Relaxed surfaces of Ti2MoC2 (C2/m)

Miller indices refer to the conventional cell with roughly a = 9.6 Å, b = 4.4 Å, c = 6.0 Å, beta = 109.1°. A slab's termination, or an adsorbate's site, needn't be the most stable one. Unless it was free, the lattice is the bulk crystal's, which may come from another functional.

A (20-1) slab with O added as an adsorbate (C24Mo12OTi24), relaxed in r2SCAN with the first 30 atoms held:
61
Lattice="2.1781 6.3206 0 -8.7122 0 0 0 0 25.6318" pbc="T T F"
C -4.356 1.167 6.165
C 0 1.167 6.165
C -4.356 5.207 6.16
C 0 5.207 6.16
Ti -6.534 1.017 6.331
Ti -2.178 1.017 6.331
Ti -6.534 5.363 6.304
Ti -2.178 5.363 6.304
Mo -4.356 3.197 6.713
Mo 0 3.197 6.713
Mo -6.534 3.185 8.323
Mo -2.178 3.185 8.323
Ti -4.356 1.034 8.372
Ti 0 1.034 8.372
C -6.534 1.077 8.407
C -2.178 1.077 8.407
C -6.534 5.315 8.374
C -2.178 5.315 8.374
Ti -4.356 5.364 8.419
Ti 0 5.364 8.419
Mo -6.534 1.105 10.486
Mo -2.178 1.105 10.486
C -6.534 3.18 10.484
C -2.178 3.18 10.484
Ti -6.534 5.227 10.487
Ti -2.178 5.227 10.487
C -4.356 5.285 10.517
C 0 5.285 10.517
Ti -4.356 3.197 10.561
Ti 0 3.197 10.561
Mo -4.358 1.057 12.649
C -4.352 3.197 12.612
C -0.003 3.196 12.615
Ti -6.534 3.256 12.639
Ti -2.175 3.256 12.641
C -6.534 5.297 12.62
Ti -4.347 5.286 12.566
C -2.177 5.304 12.64
Ti -0.007 5.283 12.566
Mo 0.006 1.059 12.663
C -4.353 1.092 14.738
C 0.006 1.096 14.747
Ti -4.343 3.144 14.712
Ti -0.011 3.129 14.725
Mo -6.539 5.316 14.735
Ti -6.52 1.131 14.771
Ti -2.19 1.111 14.761
C -6.532 3.184 14.777
C -2.172 3.171 14.769
Mo -2.182 5.302 14.826
Mo -4.368 5.301 16.485
Mo 0.033 5.284 16.5
Ti 0.016 1.081 16.792
Ti -4.362 1.165 16.8
Ti -2.162 3.117 16.831
Ti -6.536 3.201 16.817
O -6.532 5.293 16.924
C -6.497 1.035 16.965
C -2.207 1.026 16.955
C -0.027 3.248 16.974
C -4.321 3.259 16.959
